Relaxed structures from a DFT study of the reaction O-H* + O-AlEt2* → (O)2AlEt* + C2H6 (later ligand exchange; following O-H* + AlEt3 → O-AlEt2* + C2H6; the grafted Al is bonded to one O and one OH of the surface) on amorphous InGaZnO4 with 6.9 OH per nm²

They can include metastable forms and reference structures, such as a clean host or a free molecule. Learned potentials proposed many of the starting structures, and made any amorphous part.

A slab (AlC2Ga12H17In12O55Zn12), relaxed in r2SCAN+rVV10 with the first 49 atoms held:
111
Lattice="10.829 0 0 0.3179 10.7511 0 0 0 27.5" pbc="T T F"
H 6.159 1.301 6.038
H 9.985 6.903 6
O 6.706 1.677 6.732
H 1.832 8.44 6.737
O 10.09 6.826 6.95
O 8.868 9.608 7.05
H 6.772 5.285 7.134
O 2.513 8.651 7.381
H 3.297 10.146 7.561
Zn 3.717 7.121 7.902
Zn 6.086 3.032 8.03
O 6.423 4.947 7.963
O 2.601 5.678 8.016
In 7.698 0.346 8.124
Zn 0.766 6.134 8.088
Ga 9.493 8.29 8.071
O 3.888 10.652 8.162
O 5.386 7.717 8.442
O 4.489 2.702 9.114
O 0.259 7.92 9.051
O 1.716 3.176 9.243
Zn 1.709 9.127 9.236
Ga 4.83 9.322 9.173
O 7.258 2.042 9.269
In 2.622 1.39 9.402
H 9.552 5.044 9.396
O 10.501 5.272 9.447
O 8.415 7.617 9.45
O 6.345 10.305 9.376
In 3.377 4.463 9.578
In 6.727 6.307 9.645
O 9.246 10.39 9.787
O 0.994 0.127 9.881
O 3.435 8.628 10.243
In 5.629 1.426 10.6
O 8.09 4.944 10.619
O 4.987 5.459 10.582
Ga 10.218 0.599 10.681
O 9.913 2.411 10.734
Zn 8.079 2.971 10.749
In 10.23 7.105 10.838
In 7.68 9.351 10.783
In 0.573 3.853 10.89
O 3.678 0.929 11.12
O 2.184 5.177 11.183
Zn 4.381 7.154 11.381
O 6.286 7.765 11.385
O 6.467 2.804 11.964
Zn 2.419 8.978 11.968
O 0.562 8.518 11.874
O 6.581 0.083 11.973
O 10.415 5.548 12.204
O 1.527 2.303 12.272
Zn 5.689 4.597 12.265
Ga 8.691 4.987 12.438
O 8.765 8.326 12.407
O 9.99 0.368 12.533
Ga 2.936 1.212 12.809
O 3.237 7.342 12.886
Ga 10.244 9.356 13.043
Ga 7.137 7.558 13.138
O 8.908 3.298 13.155
O 7.175 5.719 13.197
In 2.193 5.466 13.292
O 2.92 10.191 13.337
In 6.503 1.272 13.595
In 10.762 2.182 13.619
O 4.21 4.667 13.569
O 4.398 1.694 13.871
O 5.898 8.556 14.087
Zn 4.019 8.581 14.16
O 0.94 4.098 14.455
Ga 4.723 3.344 14.679
O 10.72 9.613 14.806
Ga 8.335 3.39 14.942
O 1.207 6.629 14.895
O 1.437 1.306 14.985
O 6.548 2.96 14.978
Zn 1.792 10.185 15
O 7.296 0.052 15.108
O 8.192 7.868 15.215
O 9.551 2.098 15.431
O 9.073 4.958 15.446
H 1.791 7.236 15.387
Ga 6.901 9.176 15.506
Zn 9.105 0.328 15.789
O 2.886 8.747 15.759
Ga 10.972 5.355 15.914
Zn 10.161 8.382 16.141
In 1.639 2.897 16.185
O 3.813 3.335 16.266
Ga 8.316 6.37 16.349
H 3.436 8.901 16.537
O 10.057 6.73 16.951
O 5.864 9.001 16.998
H 6.889 1.472 17.281
O 0.861 4.357 17.259
O 6.831 6.022 17.288
O 9.796 9.956 17.295
H 6.32 6.836 17.393
H 6.071 9.655 17.671
Al 4.22 2.764 17.817
H 9.23 9.905 18.067
O 2.746 1.926 18.157
C 6.834 1.636 18.361
H 6.39 3.767 18.381
H 7.855 1.795 18.72
C 5.927 2.832 18.718
H 6.471 0.711 18.821
H 2.309 1.741 18.988
H 5.823 2.916 19.803
